Relaxed structures: Pm-3m YMg(100) on Fm-3m Ca(100)

1 cell of YMg(100) on 1 of Ca(100), with [001] along [011]; the film is strained by +3.3% and +3.3% in the plane and −3.6% along its normal. The learned potential PET-MAD placed the film on the substrate, for up to three pairs of terminations. DFT then relaxed up to 6 Å on each side of the interface, with the rest of the substrate held and the rest of the film rigid, and the same atoms of each slab alone.

The interface (5 Ca, 4 Mg and 4 Y atoms), relaxed in r2SCAN+rVV10:
13
Lattice="3.928 0 0 0 3.928 0 0 0 40.32" pbc="T T F"
Ca 3.927 3.919 7.067
Ca 1.961 1.96 9.751
Ca 0 0 12.511
Ca 1.962 1.964 15.276
Ca 3.924 3.927 17.984
Y 1.959 1.963 20.495
Mg 3.923 3.927 22.267
Y 1.959 1.963 24.093
Mg 3.923 3.927 25.954
Y 1.959 1.963 27.788
Mg 3.923 3.927 29.585
Y 1.955 1.963 31.428
Mg 3.921 3.926 33.268

The strained slab of Pm-3m YMg(100) alone (4 Mg and 4 Y atoms), relaxed in r2SCAN+rVV10:
8
Lattice="3.928 0 0 0 3.928 0 0 0 25.92" pbc="T T F"
Y 1.966 1.962 6.526
Mg 0.003 3.926 8.276
Y 1.966 1.961 10.121
Mg 0.003 3.924 11.996
Y 1.967 1.96 13.829
Mg 0.003 3.924 15.627
Y 1.964 1.96 17.47
Mg 0.002 3.923 19.31

The interface (5 Ca, 4 Mg and 4 Y atoms), relaxed in r2SCAN+rVV10:
13
Lattice="3.928 0 0 0 3.928 0 0 0 40.32" pbc="T T F"
Ca 3.927 3.919 7.321
Ca 1.961 1.96 10.005
Ca 0 0 12.765
Ca 1.966 1.964 15.538
Ca 0.003 0 18.33
Mg 1.967 1.964 20.277
Y 0.003 0 22.106
Mg 1.966 1.963 23.967
Y 0.002 3.927 25.779
Mg 1.966 1.963 27.612
Y 3.926 0.002 29.438
Mg 1.966 1.967 31.264
Y 3.927 0.001 33.001

The strained slab of Pm-3m YMg(100) alone (4 Mg and 4 Y atoms), relaxed in r2SCAN+rVV10:
8
Lattice="3.928 0 0 0 3.928 0 0 0 25.92" pbc="T T F"
Mg 1.963 1.966 6.487
Y 3.927 0.002 8.399
Mg 1.962 1.966 10.268
Y 3.927 0.002 12.088
Mg 1.963 1.966 13.921
Y 3.923 0.005 15.746
Mg 1.962 1.97 17.573
Y 3.923 0.004 19.31
